Relaxed structures: Fm-3m Al(111) on Pnma SrCaSi(001)

6 cells of Al(111) on 1 of SrCaSi(001), with [1-21] along [010]; the film is strained by +0.8% and −4.4% in the plane and +1.7% along its normal. The learned potential PET-MAD placed the film on the substrate, for up to three pairs of terminations. DFT then relaxed up to 6 Å on each side of the interface, with the rest of the substrate held and the rest of the film rigid, and the same atoms of each slab alone.

The interface (Al36Ca10Si10Sr10), relaxed in r2SCAN+rVV10:
66
Lattice="4.911 0 0 0 8.0662 0 0 0 50.4" pbc="T T F"
Sr 3.684 3.732 7.422
Si 1.227 1.974 8.235
Ca 1.221 7.08 8.249
Ca 3.683 1.132 9.699
Si 3.678 6.144 9.853
Sr 1.227 3.935 10.632
Sr 1.23 7.945 11.914
Si 3.683 2.153 12.587
Ca 3.683 5.225 12.878
Ca 1.228 2.841 14.227
Si 1.228 5.913 14.519
Sr 3.683 0.173 15.186
Sr 3.683 4.206 16.472
Si 1.228 1.88 17.14
Ca 1.228 6.874 17.431
Ca 3.683 1.192 18.78
Si 3.683 6.186 19.071
Sr 1.228 3.86 19.739
Sr 1.228 7.893 21.025
Si 3.683 2.153 21.692
Ca 3.683 5.225 21.984
Ca 1.228 2.841 23.332
Si 1.228 5.913 23.624
Sr 3.682 0.166 24.334
Sr 3.678 4.074 25.483
Si 1.223 1.863 26.258
Ca 1.224 6.971 26.495
Si 3.679 6.054 27.841
Ca 3.677 1.021 28.226
Sr 1.217 4.078 28.551
Al 3.684 6.098 30.31
Al 1.247 1.999 31.173
Al 3.703 3.412 31.186
Al 1.226 7.375 31.181
Al 3.695 0.581 31.399
Al 1.27 4.762 31.551
Al 2.871 2.009 33.647
Al 0.42 0.648 33.662
Al 0.398 3.342 33.701
Al 2.909 4.698 33.736
Al 2.858 7.348 33.695
Al 0.408 6.058 33.75
Al 2.087 0.66 36.076
Al 4.543 2.004 36.076
Al 2.087 3.348 36.076
Al 4.543 4.693 36.076
Al 2.087 6.037 36.076
Al 4.543 7.381 36.076
Al 3.724 0.66 38.411
Al 1.269 2.004 38.411
Al 3.724 3.348 38.411
Al 1.269 4.693 38.411
Al 3.724 6.037 38.411
Al 1.269 7.381 38.411
Al 0.418 0.654 40.743
Al 2.874 1.998 40.743
Al 0.418 3.343 40.743
Al 2.874 4.687 40.743
Al 0.418 6.031 40.743
Al 2.874 7.376 40.743
Al 2.031 0.646 43.091
Al 4.486 1.99 43.091
Al 2.031 3.335 43.091
Al 4.486 4.679 43.091
Al 2.031 6.024 43.091
Al 4.486 7.368 43.091

The strained slab of Fm-3m Al(111) alone (Al36), relaxed in r2SCAN+rVV10:
36
Lattice="4.911 0 0 0 8.0662 0 0 0 25.6" pbc="T T F"
Al 3.647 0.632 6.884
Al 1.192 1.976 6.884
Al 3.647 3.321 6.884
Al 1.192 4.665 6.884
Al 3.647 6.009 6.884
Al 1.192 7.354 6.884
Al 0.358 0.635 9.287
Al 2.814 1.979 9.287
Al 0.358 3.324 9.287
Al 2.814 4.668 9.287
Al 0.358 6.013 9.287
Al 2.814 7.357 9.287
Al 2.011 0.636 11.632
Al 4.466 1.981 11.632
Al 2.011 3.325 11.632
Al 4.466 4.67 11.632
Al 2.011 6.014 11.632
Al 4.466 7.358 11.632
Al 3.647 0.636 13.967
Al 1.192 1.981 13.967
Al 3.647 3.325 13.967
Al 1.192 4.67 13.967
Al 3.647 6.014 13.967
Al 1.192 7.358 13.967
Al 0.342 0.631 16.299
Al 2.797 1.975 16.299
Al 0.342 3.32 16.299
Al 2.797 4.664 16.299
Al 0.342 6.008 16.299
Al 2.797 7.353 16.299
Al 1.954 0.623 18.647
Al 4.409 1.967 18.647
Al 1.954 3.312 18.647
Al 4.409 4.656 18.647
Al 1.954 6 18.647
Al 4.409 7.345 18.647
